Relaxed structures from a DFT study of these cases:
- B2H6 adsorbed on methylated amorphous SiO2 (a model of SiOCH), with 2.8 Si-CH3 and 1.4 OH per nm²
- the reaction O-H* + B2H6 → O-BH2* + BH3* + H2 (with further changes of bonds) on methylated amorphous SiO2 (a model of SiOCH), with 2.8 Si-CH3 and 1.4 OH per nm²

They can include metastable forms and reference structures, such as a clean host or a free molecule. Learned potentials proposed many of the starting structures, and made any amorphous part.

A slab (B2C4H26O56Si29), relaxed in r2SCAN+rVV10 with the first 34 atoms held:
117
Lattice="12.0481 0 0 -0.1842 12.0409 0 0 0 30" pbc="T T F"
H 6.495 8.504 6
H 1.397 2.37 6.221
H 5.891 4.253 6.189
H 11.44 11.547 6.236
O 0.269 11.59 6.618
O 0.771 2.226 6.933
O 8.161 3.645 7.092
H 10.634 4.226 7.212
Si 6.606 3.958 7.436
Si 6.571 8.685 7.449
Si 0.771 0.764 7.654
O 7.192 10.182 7.744
H 2.94 4.14 7.884
Si 9.444 3.98 8.027
O 5.941 2.668 8.148
O 7.549 7.546 8.092
O 5.076 8.57 8.086
O 2.237 0.405 8.21
O 6.488 5.182 8.481
O 9.145 0.083 8.704
O 11.695 0.874 8.784
O 9.067 5.368 8.81
O 3.884 10.753 8.875
O 9.703 2.679 8.951
Si 7.654 6.183 8.968
Si 7.948 10.878 9
Si 3.326 0.06 9.346
Si 10.2 1.178 9.301
Si 4.285 9.267 9.312
O 8.806 9.659 9.647
O 2.968 8.441 9.835
O 6.863 11.426 10.101
O 5.329 9.28 10.562
O 2.308 11.819 10.685
Si 3.018 4.303 9.329
O 3.024 5.897 9.464
O 4.474 1.163 9.663
Si 5.367 2.514 9.671
O 4.381 3.742 9.992
O 1.797 3.616 10.15
O 7.308 6.464 10.516
Si 2.855 7.023 10.58
O 6.536 2.631 10.811
O 10.329 1.088 10.903
Si 9.199 9.484 11.214
O 1.414 6.778 11.289
O 11.722 3.267 11.543
O 10.674 10.038 11.484
O 4.138 7.034 11.585
Si 1.293 3.32 11.661
O 9.022 7.969 11.719
Si 7.091 11.471 11.716
Si 10.469 2.331 11.931
O 9.043 3.155 11.876
Si 4.974 8.401 11.92
Si 7.579 2.414 12.039
Si 7.679 7.09 11.952
Si 2.004 0.294 12.128
O 7.939 0.85 12.053
O 8.169 10.35 12.098
O 1.955 1.928 12.199
O 0.318 11.829 12.34
O 6.414 7.965 12.517
O 1.685 4.566 12.658
Si 1.161 6.12 12.757
Si 11.434 10.604 12.79
O 5.863 11.287 12.751
O 3.991 9.249 12.878
O 8.007 5.962 13.032
O 2.745 11.616 13.246
O 0.272 9.347 13.283
O 10.772 1.809 13.417
O 11.701 6.126 13.358
O 7.073 2.758 13.541
H 9.22 3.893 13.727
O 1.935 7.172 13.741
H 4.016 2.636 13.933
O 10.421 11.243 13.901
Si 3.356 10.284 13.955
Si 1.134 8.478 14.347
Si 5.957 11.266 14.418
Si 10.313 0.702 14.51
O 9.18 4.276 14.614
Si 8.505 5.766 14.574
H 7.033 9.126 14.719
H 8.263 10.383 14.725
O 8.76 0.993 14.814
O 6.212 0.747 14.949
Si 7.382 1.871 14.914
Si 11.302 6.478 14.939
O 2.26 9.507 14.875
B 3.631 2.908 15.021
H 2.318 3.071 14.971
O 9.712 6.803 14.958
O 4.518 10.74 14.954
C 7.257 10.139 15.057
H 1.796 1.132 15.164
H 6.234 5.446 15.426
O 0.063 7.851 15.383
H 3.607 1.798 15.743
H 4.108 3.791 15.659
H 11.471 4.153 15.734
C 7.101 6.038 15.724
H 6.814 7.092 15.695
B 2.318 2.027 15.757
H 0.007 0.841 15.922
O 11.097 0.911 15.905
H 0.889 5.096 16.095
C 11.845 5.124 16.06
H 7.232 10.151 16.149
C 7.284 2.771 16.507
H 6.389 3.389 16.573
H 8.16 3.385 16.697
H 1.959 2.334 16.848
H 7.356 5.794 16.755
H 11.494 5.301 17.079
H 7.218 2.009 17.288

A slab (B2C4H26O56Si29), relaxed in r2SCAN+rVV10 with the first 34 atoms held:
117
Lattice="12.0481 0 0 -0.1842 12.0409 0 0 0 30" pbc="T T F"
H 6.495 8.504 6
H 1.397 2.37 6.221
H 5.891 4.253 6.189
H 11.44 11.547 6.236
O 0.269 11.59 6.618
O 0.771 2.226 6.933
O 8.161 3.645 7.092
H 10.634 4.226 7.212
Si 6.606 3.958 7.436
Si 6.571 8.685 7.449
Si 0.771 0.764 7.654
O 7.192 10.182 7.744
H 2.94 4.14 7.884
Si 9.444 3.98 8.027
O 5.941 2.668 8.148
O 7.549 7.546 8.092
O 5.076 8.57 8.086
O 2.237 0.405 8.21
O 6.488 5.182 8.481
O 9.145 0.083 8.704
O 11.695 0.874 8.784
O 9.067 5.368 8.81
O 3.884 10.753 8.875
O 9.703 2.679 8.951
Si 7.654 6.183 8.968
Si 7.948 10.878 9
Si 3.326 0.06 9.346
Si 10.2 1.178 9.301
Si 4.285 9.267 9.312
O 8.806 9.659 9.647
O 2.968 8.441 9.835
O 6.863 11.426 10.101
O 5.329 9.28 10.562
O 2.308 11.819 10.685
Si 3.012 4.3 9.33
O 3.02 5.895 9.467
O 4.475 1.162 9.663
Si 5.366 2.515 9.67
O 4.376 3.741 9.991
O 1.791 3.611 10.147
O 7.308 6.467 10.516
Si 2.852 7.024 10.58
O 6.537 2.638 10.807
O 10.326 1.085 10.903
Si 9.202 9.484 11.213
O 1.411 6.788 11.289
O 10.682 10.031 11.474
O 11.729 3.251 11.559
O 4.135 7.036 11.587
Si 1.3 3.318 11.666
O 9.02 7.972 11.722
Si 7.093 11.472 11.715
Si 10.469 2.321 11.939
O 9.046 3.153 11.879
Si 4.971 8.403 11.919
O 7.932 0.854 12.05
Si 7.578 2.419 12.035
Si 7.676 7.094 11.953
Si 2.005 0.298 12.128
O 8.179 10.358 12.098
O 1.978 1.931 12.197
O 0.317 11.836 12.336
O 6.411 7.97 12.518
O 1.692 4.573 12.645
O 5.866 11.28 12.75
Si 1.162 6.119 12.754
Si 11.44 10.601 12.78
O 3.983 9.255 12.872
O 8 5.966 13.036
O 0.286 9.351 13.273
O 2.737 11.625 13.262
O 10.757 1.793 13.426
O 11.701 6.125 13.353
O 7.064 2.764 13.534
H 9.218 3.895 13.72
O 1.937 7.17 13.74
O 10.418 11.224 13.89
Si 3.351 10.282 13.956
Si 1.136 8.475 14.343
Si 5.955 11.269 14.416
Si 10.29 0.676 14.506
O 9.174 4.273 14.609
Si 8.505 5.765 14.574
H 8.255 10.362 14.709
O 8.736 0.973 14.794
H 7.002 9.129 14.765
O 6.187 0.758 14.933
H 1.65 1.917 14.911
Si 7.371 1.871 14.905
Si 11.305 6.476 14.934
O 2.262 9.501 14.878
O 9.714 6.8 14.958
O 4.516 10.74 14.952
C 7.253 10.147 15.068
H 6.229 5.473 15.438
O 0.06 7.853 15.376
H 3.507 1.264 15.463
C 7.111 6.041 15.737
H 6.847 7.101 15.732
B 2.25 1.395 15.795
H 11.433 4.162 15.762
O 11.056 0.858 15.915
H 4.038 3.178 15.937
H 11.979 0.596 15.973
H 0.896 5.055 16.031
C 11.853 5.123 16.054
H 7.25 10.191 16.16
H 1.883 0.363 16.276
B 3.686 2.151 16.423
C 7.312 2.765 16.502
H 6.462 3.441 16.567
H 8.229 3.315 16.694
H 2.412 2.266 16.757
H 7.373 5.771 16.76
H 11.56 5.334 17.084
H 4.27 1.64 17.321
H 7.188 2.006 17.278

A slab (B2C4H26O56Si29), relaxed in r2SCAN+rVV10 with the first 34 atoms held:
117
Lattice="12.0481 0 0 -0.1842 12.0409 0 0 0 30" pbc="T T F"
H 6.495 8.504 6
H 1.397 2.37 6.221
H 5.891 4.253 6.189
H 11.44 11.547 6.236
O 0.269 11.59 6.618
O 0.771 2.226 6.933
O 8.161 3.645 7.092
H 10.634 4.226 7.212
Si 6.606 3.958 7.436
Si 6.571 8.685 7.449
Si 0.771 0.764 7.654
O 7.192 10.182 7.744
H 2.94 4.14 7.884
Si 9.444 3.98 8.027
O 5.941 2.668 8.148
O 7.549 7.546 8.092
O 5.076 8.57 8.086
O 2.237 0.405 8.21
O 6.488 5.182 8.481
O 9.145 0.083 8.704
O 11.695 0.874 8.784
O 9.067 5.368 8.81
O 3.884 10.753 8.875
O 9.703 2.679 8.951
Si 7.654 6.183 8.968
Si 7.948 10.878 9
Si 3.326 0.06 9.346
Si 10.2 1.178 9.301
Si 4.285 9.267 9.312
O 8.806 9.659 9.647
O 2.968 8.441 9.835
O 6.863 11.426 10.101
O 5.329 9.28 10.562
O 2.308 11.819 10.685
Si 3.018 4.303 9.329
O 3.025 5.897 9.464
O 4.474 1.163 9.663
Si 5.368 2.514 9.671
O 4.381 3.742 9.991
O 1.798 3.615 10.151
O 7.308 6.464 10.516
Si 2.854 7.023 10.58
O 6.536 2.631 10.812
O 10.33 1.088 10.903
Si 9.199 9.484 11.214
O 1.414 6.779 11.289
O 11.723 3.266 11.543
O 10.674 10.038 11.484
O 4.137 7.034 11.585
Si 1.294 3.32 11.662
O 9.022 7.969 11.718
Si 7.091 11.471 11.716
Si 10.469 2.33 11.931
O 9.043 3.155 11.875
Si 4.975 8.401 11.92
Si 7.579 2.414 12.039
Si 7.679 7.09 11.952
Si 2.004 0.293 12.128
O 7.939 0.85 12.052
O 8.169 10.35 12.098
O 1.956 1.928 12.201
O 0.317 11.83 12.339
O 6.414 7.965 12.517
O 1.685 4.567 12.658
Si 1.16 6.12 12.757
Si 11.434 10.604 12.79
O 5.863 11.289 12.751
O 3.992 9.249 12.878
O 8.007 5.96 13.031
O 2.745 11.615 13.246
O 0.273 9.348 13.282
O 10.771 1.809 13.418
O 11.7 6.127 13.357
O 7.075 2.757 13.541
H 9.219 3.892 13.728
O 1.935 7.172 13.741
H 4.021 2.636 13.923
O 10.421 11.242 13.901
Si 3.355 10.283 13.955
Si 1.133 8.478 14.347
Si 5.957 11.267 14.418
Si 10.312 0.701 14.51
O 9.181 4.276 14.614
Si 8.504 5.765 14.573
H 7.029 9.126 14.718
H 8.261 10.381 14.726
O 8.759 0.99 14.812
O 6.21 0.748 14.949
Si 7.382 1.87 14.914
Si 11.301 6.479 14.938
O 2.259 9.507 14.876
B 3.641 2.91 15.012
H 2.328 3.068 14.969
O 9.71 6.804 14.957
O 4.517 10.74 14.954
C 7.255 10.139 15.057
H 1.813 1.127 15.174
H 6.234 5.439 15.423
O 0.062 7.851 15.383
H 4.118 3.798 15.644
H 3.625 1.802 15.737
H 11.474 4.153 15.734
C 7.097 6.037 15.72
H 6.805 7.088 15.684
B 2.335 2.027 15.76
H 0.003 0.834 15.927
O 11.094 0.909 15.907
H 0.887 5.101 16.103
C 11.842 5.126 16.061
H 7.23 10.149 16.149
C 7.288 2.77 16.507
H 6.399 3.395 16.572
H 8.169 3.377 16.697
H 7.351 5.799 16.753
H 1.983 2.34 16.852
H 11.486 5.302 17.078
H 7.216 2.009 17.288

A slab (B2C4H26O56Si29), relaxed in r2SCAN+rVV10 with the first 34 atoms held:
117
Lattice="12.0481 0 0 -0.1842 12.0409 0 0 0 30" pbc="T T F"
H 6.495 8.504 6
H 1.397 2.37 6.221
H 5.891 4.253 6.189
H 11.44 11.547 6.236
O 0.269 11.59 6.618
O 0.771 2.226 6.933
O 8.161 3.645 7.092
H 10.634 4.226 7.212
Si 6.606 3.958 7.436
Si 6.571 8.685 7.449
Si 0.771 0.764 7.654
O 7.192 10.182 7.744
H 2.94 4.14 7.884
Si 9.444 3.98 8.027
O 5.941 2.668 8.148
O 7.549 7.546 8.092
O 5.076 8.57 8.086
O 2.237 0.405 8.21
O 6.488 5.182 8.481
O 9.145 0.083 8.704
O 11.695 0.874 8.784
O 9.067 5.368 8.81
O 3.884 10.753 8.875
O 9.703 2.679 8.951
Si 7.654 6.183 8.968
Si 7.948 10.878 9
Si 3.326 0.06 9.346
Si 10.2 1.178 9.301
Si 4.285 9.267 9.312
O 8.806 9.659 9.647
O 2.968 8.441 9.835
O 6.863 11.426 10.101
O 5.329 9.28 10.562
O 2.308 11.819 10.685
Si 3.017 4.302 9.33
O 3.023 5.897 9.465
O 4.474 1.163 9.663
Si 5.367 2.514 9.671
O 4.38 3.742 9.992
O 1.796 3.614 10.15
O 7.308 6.464 10.516
Si 2.855 7.023 10.58
O 6.536 2.632 10.811
O 10.329 1.088 10.903
Si 9.199 9.484 11.214
O 1.414 6.781 11.29
O 11.722 3.267 11.544
O 10.674 10.036 11.484
O 4.138 7.035 11.585
Si 1.292 3.32 11.661
O 9.022 7.969 11.719
Si 7.091 11.472 11.716
Si 10.469 2.33 11.931
O 9.043 3.155 11.876
Si 4.974 8.402 11.92
Si 7.579 2.414 12.038
Si 7.679 7.091 11.952
Si 2.004 0.293 12.128
O 7.939 0.85 12.052
O 8.169 10.351 12.098
O 1.952 1.927 12.199
O 0.318 11.827 12.34
O 6.414 7.965 12.517
O 1.686 4.567 12.656
Si 1.162 6.12 12.757
Si 11.435 10.601 12.79
O 5.863 11.289 12.752
O 3.991 9.25 12.879
O 8.007 5.962 13.033
O 2.746 11.616 13.246
O 0.273 9.345 13.283
O 10.771 1.807 13.417
O 11.703 6.125 13.36
O 7.075 2.758 13.541
H 9.219 3.894 13.724
O 1.937 7.17 13.742
H 3.996 2.623 13.905
O 10.422 11.24 13.902
Si 3.356 10.284 13.956
Si 1.136 8.476 14.348
Si 5.957 11.268 14.419
Si 10.312 0.699 14.51
O 9.183 4.276 14.611
Si 8.506 5.766 14.573
H 7.021 9.126 14.734
H 8.259 10.374 14.713
O 8.759 0.988 14.81
Si 7.384 1.87 14.914
Si 11.303 6.478 14.941
O 2.261 9.507 14.876
O 6.21 0.749 14.95
B 3.641 2.886 15.004
H 2.327 3.051 14.993
O 9.713 6.804 14.957
O 4.517 10.742 14.955
C 7.256 10.141 15.058
H 1.807 1.111 15.191
H 6.239 5.438 15.432
O 0.065 7.85 15.385
H 4.137 3.764 15.636
H 3.636 1.769 15.715
H 11.464 4.155 15.744
C 7.103 6.035 15.725
H 6.81 7.087 15.693
B 2.349 2.003 15.773
H 0.003 0.833 15.926
O 11.093 0.909 15.906
H 0.883 5.093 16.108
C 11.839 5.126 16.067
H 7.244 10.164 16.151
C 7.295 2.768 16.509
H 6.402 3.386 16.583
H 8.174 3.378 16.695
H 7.362 5.797 16.757
H 2.025 2.307 16.875
H 11.485 5.309 17.084
H 7.234 2.003 17.287

A slab (B2C4H26O56Si29), relaxed in r2SCAN+rVV10 with the first 34 atoms held:
117
Lattice="12.0481 0 0 -0.1842 12.0409 0 0 0 30" pbc="T T F"
H 6.495 8.504 6
H 1.397 2.37 6.221
H 5.891 4.253 6.189
H 11.44 11.547 6.236
O 0.269 11.59 6.618
O 0.771 2.226 6.933
O 8.161 3.645 7.092
H 10.634 4.226 7.212
Si 6.606 3.958 7.436
Si 6.571 8.685 7.449
Si 0.771 0.764 7.654
O 7.192 10.182 7.744
H 2.94 4.14 7.884
Si 9.444 3.98 8.027
O 5.941 2.668 8.148
O 7.549 7.546 8.092
O 5.076 8.57 8.086
O 2.237 0.405 8.21
O 6.488 5.182 8.481
O 9.145 0.083 8.704
O 11.695 0.874 8.784
O 9.067 5.368 8.81
O 3.884 10.753 8.875
O 9.703 2.679 8.951
Si 7.654 6.183 8.968
Si 7.948 10.878 9
Si 3.326 0.06 9.346
Si 10.2 1.178 9.301
Si 4.285 9.267 9.312
O 8.806 9.659 9.647
O 2.968 8.441 9.835
O 6.863 11.426 10.101
O 5.329 9.28 10.562
O 2.308 11.819 10.685
Si 3.013 4.301 9.33
O 3.021 5.896 9.466
O 4.475 1.162 9.664
Si 5.366 2.516 9.67
O 4.377 3.741 9.991
O 1.792 3.613 10.148
O 7.308 6.467 10.516
Si 2.852 7.023 10.58
O 6.538 2.638 10.806
O 10.326 1.085 10.904
Si 9.202 9.485 11.213
O 1.41 6.788 11.288
O 10.681 10.034 11.474
O 11.729 3.251 11.558
O 4.136 7.036 11.586
Si 1.3 3.319 11.665
O 9.02 7.973 11.721
Si 7.092 11.472 11.715
Si 10.469 2.321 11.939
O 9.046 3.152 11.88
Si 4.971 8.403 11.919
Si 7.577 2.419 12.035
Si 7.677 7.094 11.952
Si 2.005 0.299 12.128
O 7.931 0.854 12.05
O 8.177 10.357 12.098
O 1.98 1.932 12.196
O 0.317 11.837 12.336
O 6.411 7.968 12.518
O 1.69 4.573 12.646
O 5.864 11.28 12.749
Si 1.161 6.121 12.753
Si 11.438 10.604 12.78
O 3.984 9.255 12.872
O 8.004 5.965 13.033
O 0.283 9.353 13.274
O 2.736 11.624 13.262
O 10.76 1.795 13.427
O 11.699 6.128 13.351
O 7.062 2.765 13.534
H 9.22 3.893 13.717
O 1.934 7.171 13.74
O 10.417 11.228 13.89
Si 3.351 10.281 13.956
Si 1.134 8.477 14.343
Si 5.953 11.27 14.416
Si 10.29 0.68 14.507
O 9.179 4.272 14.605
Si 8.505 5.762 14.572
H 7.018 9.133 14.738
H 8.257 10.38 14.729
O 8.735 0.978 14.791
O 6.187 0.758 14.932
H 1.567 1.831 14.874
Si 7.369 1.873 14.904
Si 11.305 6.476 14.934
O 2.26 9.503 14.878
O 9.714 6.796 14.961
O 4.515 10.739 14.952
C 7.251 10.148 15.066
H 3.469 1.303 15.404
H 6.235 5.442 15.429
O 0.058 7.854 15.376
H 3.971 3.272 15.617
C 7.103 6.033 15.725
H 6.816 7.086 15.698
B 2.224 1.44 15.785
H 11.444 4.158 15.752
O 11.048 0.86 15.92
H 11.981 0.635 15.975
H 0.903 5.06 16.022
C 11.86 5.121 16.048
B 3.665 2.305 16.24
H 7.229 10.169 16.158
H 1.912 0.469 16.408
C 7.309 2.767 16.502
H 2.403 2.434 16.617
H 6.437 3.413 16.581
H 8.21 3.347 16.683
H 7.36 5.787 16.756
H 11.567 5.325 17.08
H 4.298 1.922 17.168
H 7.222 2.003 17.279

A slab (C4H20O56Si29), relaxed in r2SCAN+rVV10 with the first 34 atoms held:
109
Lattice="12.0481 0 0 -0.1842 12.0409 0 0 0 30" pbc="T T F"
H 6.495 8.504 6
H 1.397 2.37 6.221
H 5.891 4.253 6.189
H 11.44 11.547 6.236
O 0.269 11.59 6.618
O 0.771 2.226 6.933
O 8.161 3.645 7.092
H 10.634 4.226 7.212
Si 6.606 3.958 7.436
Si 6.571 8.685 7.449
Si 0.771 0.764 7.654
O 7.192 10.182 7.744
H 2.94 4.14 7.884
Si 9.444 3.98 8.027
O 5.941 2.668 8.148
O 7.549 7.546 8.092
O 5.076 8.57 8.086
O 2.237 0.405 8.21
O 6.488 5.182 8.481
O 9.145 0.083 8.704
O 11.695 0.874 8.784
O 9.067 5.368 8.81
O 3.884 10.753 8.875
O 9.703 2.679 8.951
Si 7.654 6.183 8.968
Si 7.948 10.878 9
Si 3.326 0.06 9.346
Si 10.2 1.178 9.301
Si 4.285 9.267 9.312
O 8.806 9.659 9.647
O 2.968 8.441 9.835
O 6.863 11.426 10.101
O 5.329 9.28 10.562
O 2.308 11.819 10.685
Si 3.013 4.296 9.332
O 3.005 5.891 9.472
O 4.473 1.164 9.663
Si 5.367 2.515 9.67
O 4.383 3.746 9.99
O 1.801 3.592 10.15
O 7.306 6.465 10.516
Si 2.848 7.024 10.581
O 6.539 2.629 10.807
O 10.324 1.084 10.904
Si 9.2 9.482 11.213
O 1.407 6.796 11.293
O 11.728 3.254 11.549
O 10.679 10.029 11.478
O 4.135 7.032 11.582
Si 1.299 3.314 11.668
O 9.017 7.969 11.721
Si 7.091 11.467 11.715
Si 10.468 2.325 11.934
O 9.043 3.151 11.88
Si 4.967 8.401 11.918
Si 7.576 2.413 12.038
Si 7.673 7.092 11.953
Si 2.007 0.294 12.132
O 7.93 0.848 12.062
O 8.178 10.355 12.098
O 1.969 1.928 12.218
O 0.316 11.832 12.333
O 6.407 7.966 12.518
O 1.687 4.575 12.642
O 5.861 11.265 12.743
Si 1.157 6.121 12.755
Si 11.438 10.601 12.78
O 3.972 9.248 12.866
O 8 5.963 13.034
O 0.28 9.351 13.279
O 2.733 11.617 13.265
O 10.766 1.8 13.42
O 11.698 6.125 13.357
O 7.062 2.761 13.536
H 9.217 3.892 13.74
O 1.932 7.167 13.747
O 10.42 11.232 13.894
Si 3.352 10.278 13.957
Si 1.133 8.475 14.347
Si 5.961 11.249 14.41
Si 10.305 0.689 14.505
O 9.159 4.274 14.626
Si 8.497 5.769 14.576
H 7.055 9.119 14.706
H 8.273 10.384 14.729
O 8.763 1.011 14.825
O 6.214 0.732 14.926
Si 7.368 1.868 14.906
Si 11.298 6.479 14.938
O 2.257 9.504 14.882
O 4.528 10.712 14.949
O 9.707 6.804 14.956
C 7.268 10.131 15.052
H 6.221 5.478 15.423
O 0.055 7.855 15.38
C 7.097 6.053 15.727
H 6.828 7.111 15.71
H 11.441 4.162 15.75
O 11.11 0.873 15.896
H 11.982 0.487 15.986
H 0.881 5.077 16.075
C 11.837 5.128 16.062
H 7.234 10.135 16.144
C 7.234 2.77 16.495
H 6.339 3.39 16.531
H 8.106 3.383 16.707
H 7.348 5.792 16.756
H 11.506 5.323 17.085
H 7.14 2.012 17.276

A slab (B2C4H24O56Si29), relaxed in r2SCAN+rVV10 with the first 34 atoms held:
115
Lattice="12.0481 0 0 -0.1842 12.0409 0 0 0 30" pbc="T T F"
H 6.495 8.504 6
H 1.397 2.37 6.221
H 5.891 4.253 6.189
H 11.44 11.547 6.236
O 0.269 11.59 6.618
O 0.771 2.226 6.933
O 8.161 3.645 7.092
H 10.634 4.226 7.212
Si 6.606 3.958 7.436
Si 6.571 8.685 7.449
Si 0.771 0.764 7.654
O 7.192 10.182 7.744
H 2.94 4.14 7.884
Si 9.444 3.98 8.027
O 5.941 2.668 8.148
O 7.549 7.546 8.092
O 5.076 8.57 8.086
O 2.237 0.405 8.21
O 6.488 5.182 8.481
O 9.145 0.083 8.704
O 11.695 0.874 8.784
O 9.067 5.368 8.81
O 3.884 10.753 8.875
O 9.703 2.679 8.951
Si 7.654 6.183 8.968
Si 7.948 10.878 9
Si 3.326 0.06 9.346
Si 10.2 1.178 9.301
Si 4.285 9.267 9.312
O 8.806 9.659 9.647
O 2.968 8.441 9.835
O 6.863 11.426 10.101
O 5.329 9.28 10.562
O 2.308 11.819 10.685
Si 3.007 4.314 9.323
O 3.038 5.907 9.467
O 4.474 1.158 9.662
Si 5.358 2.516 9.668
O 4.358 3.731 9.992
O 1.756 3.655 10.115
O 7.292 6.472 10.515
Si 2.843 7.027 10.584
O 6.524 2.633 10.807
O 10.319 1.093 10.905
Si 9.2 9.474 11.212
O 1.394 6.794 11.275
O 11.695 3.284 11.524
O 10.685 10.003 11.477
Si 1.266 3.349 11.628
O 4.114 7.046 11.605
O 8.994 7.968 11.726
Si 7.097 11.466 11.711
Si 10.45 2.344 11.927
O 9.019 3.158 11.881
Si 4.943 8.421 11.918
Si 7.555 2.414 12.042
Si 7.643 7.1 11.957
Si 1.975 0.327 12.107
O 7.922 0.851 12.059
O 1.947 1.948 12.108
O 8.192 10.364 12.094
O 0.314 11.812 12.306
O 6.379 7.984 12.526
O 1.666 4.582 12.625
Si 1.137 6.128 12.741
O 5.871 11.241 12.737
O 3.905 9.313 12.794
Si 11.425 10.598 12.782
O 7.959 5.972 13.043
O 11.676 6.135 13.339
O 0.269 9.364 13.304
O 2.718 11.703 13.342
O 10.768 1.827 13.413
O 7.031 2.749 13.537
H 9.176 3.896 13.734
O 1.915 7.171 13.73
O 10.385 11.255 13.856
Si 3.353 10.267 13.98
Si 1.119 8.468 14.356
Si 5.999 11.209 14.402
Si 10.294 0.706 14.478
H 1.461 1.079 14.54
O 9.123 4.275 14.622
Si 8.471 5.774 14.581
H 3.435 1.569 14.652
H 7.132 9.094 14.696
H 8.325 10.383 14.722
B 2.588 0.738 14.779
O 8.759 1.03 14.815
O 6.227 0.687 14.925
Si 7.345 1.858 14.908
Si 11.282 6.466 14.927
O 9.692 6.801 14.946
O 2.267 9.476 14.878
O 4.58 10.626 14.926
C 7.323 10.111 15.04
O 0.046 7.835 15.382
H 6.209 5.469 15.462
H 11.412 4.139 15.722
C 7.082 6.058 15.747
H 6.798 7.112 15.722
H 2.517 12.009 15.686
O 11.15 0.888 15.841
H 0.862 5.035 16.032
C 11.819 5.1 16.032
H 7.285 10.116 16.132
H 0.046 11.038 16.084
B 0.046 0.124 16.45
C 7.188 2.758 16.494
H 6.263 3.334 16.533
H 8.031 3.412 16.698
H 7.348 5.813 16.775
H 11.505 5.292 17.061
H 7.133 2.001 17.28
H 0.612 0.584 17.396

A slab (B2C4H24O56Si29), relaxed in r2SCAN+rVV10 with the first 34 atoms held:
115
Lattice="12.0481 0 0 -0.1842 12.0409 0 0 0 30" pbc="T T F"
H 6.495 8.504 6
H 1.397 2.37 6.221
H 5.891 4.253 6.189
H 11.44 11.547 6.236
O 0.269 11.59 6.618
O 0.771 2.226 6.933
O 8.161 3.645 7.092
H 10.634 4.226 7.212
Si 6.606 3.958 7.436
Si 6.571 8.685 7.449
Si 0.771 0.764 7.654
O 7.192 10.182 7.744
H 2.94 4.14 7.884
Si 9.444 3.98 8.027
O 5.941 2.668 8.148
O 7.549 7.546 8.092
O 5.076 8.57 8.086
O 2.237 0.405 8.21
O 6.488 5.182 8.481
O 9.145 0.083 8.704
O 11.695 0.874 8.784
O 9.067 5.368 8.81
O 3.884 10.753 8.875
O 9.703 2.679 8.951
Si 7.654 6.183 8.968
Si 7.948 10.878 9
Si 3.326 0.06 9.346
Si 10.2 1.178 9.301
Si 4.285 9.267 9.312
O 8.806 9.659 9.647
O 2.968 8.441 9.835
O 6.863 11.426 10.101
O 5.329 9.28 10.562
O 2.308 11.819 10.685
Si 3.008 4.298 9.332
O 3.002 5.892 9.471
O 4.475 1.164 9.661
Si 5.362 2.519 9.669
O 4.379 3.748 9.987
O 1.798 3.592 10.153
O 7.308 6.464 10.516
Si 2.847 7.024 10.583
O 6.535 2.647 10.805
O 10.334 1.088 10.902
Si 9.204 9.482 11.213
O 1.408 6.795 11.298
O 10.689 10.009 11.48
O 11.736 3.257 11.569
O 4.137 7.034 11.582
Si 1.31 3.309 11.675
O 9.018 7.972 11.723
Si 7.109 11.489 11.709
O 9.053 3.179 11.834
Si 10.466 2.337 11.92
Si 4.976 8.396 11.919
O 7.954 0.872 12.024
Si 7.594 2.436 12.013
Si 7.678 7.088 11.953
Si 1.998 0.285 12.133
O 8.184 10.366 12.096
O 1.962 1.917 12.217
O 0.296 11.841 12.321
O 6.417 7.966 12.519
O 1.698 4.572 12.644
Si 1.162 6.115 12.759
Si 11.449 10.593 12.779
O 5.887 11.327 12.759
O 4.012 9.248 12.888
O 8.011 5.956 13.03
O 2.696 11.558 13.246
O 0.303 9.361 13.296
O 10.701 1.81 13.421
O 11.701 6.116 13.362
O 7.127 2.78 13.527
H 9.246 3.915 13.728
O 1.934 7.16 13.749
H 4.353 1.729 13.789
O 10.396 11.212 13.873
Si 3.351 10.267 13.968
Si 1.146 8.468 14.361
Si 5.946 11.293 14.411
Si 10.245 0.659 14.456
O 9.163 4.269 14.624
Si 8.499 5.767 14.576
H 8.248 10.366 14.664
O 8.681 0.904 14.76
O 6.143 0.829 14.946
B 4.695 1.75 14.941
Si 7.406 1.93 14.911
Si 11.303 6.473 14.942
H 6.958 9.198 14.925
O 2.293 9.463 14.904
O 4.529 10.745 14.944
O 9.71 6.799 14.958
C 7.266 10.23 15.106
H 5.107 2.828 15.294
O 0.056 7.851 15.383
H 6.238 5.411 15.452
H 6.755 7.088 15.611
H 0.643 11.697 15.591
H 3.982 1.205 15.734
C 7.084 6.051 15.71
H 11.418 4.163 15.781
O 11.056 0.888 15.851
H 0.88 5.05 16.066
C 11.838 5.125 16.072
H 7.332 10.377 16.187
B 0.205 0.421 16.277
C 7.504 2.735 16.553
H 6.899 3.63 16.641
H 8.54 2.969 16.793
H 7.349 5.891 16.756
H 11.532 5.341 17.098
H 0.604 0.788 17.341
H 7.129 2.008 17.279
